Relaxed point defects in CoPtNi2Si8 (P4/mmm)

Each is one defect in a periodic cell, named by the atoms that it adds and removes. Nearby atoms may have rearranged, and its site needn't be the most stable one. Unless it was free, the lattice is the bulk crystal's, which may come from another functional.

One interstitial H atom (CoHNi2PtSi8), relaxed in r2SCAN with the lattice free:
13
Lattice="0 -0.0001 5.574 5.6413 0 0 0 5.2907 0.0001" pbc="T T T"
Si 1.405 3.96 1.398
Si 4.386 3.96 1.398
Si 1.497 1.213 1.474
Si 4.293 1.213 1.474
Ni 0.075 2.575 2.767
Ni 2.895 5.161 2.767
Si 1.497 1.213 4.061
Si 4.293 1.213 4.061
Si 1.405 3.96 4.137
Si 4.386 3.96 4.137
Co 0.075 0.063 5.554
H 0.075 1.521 5.554
Pt 2.895 2.589 5.554
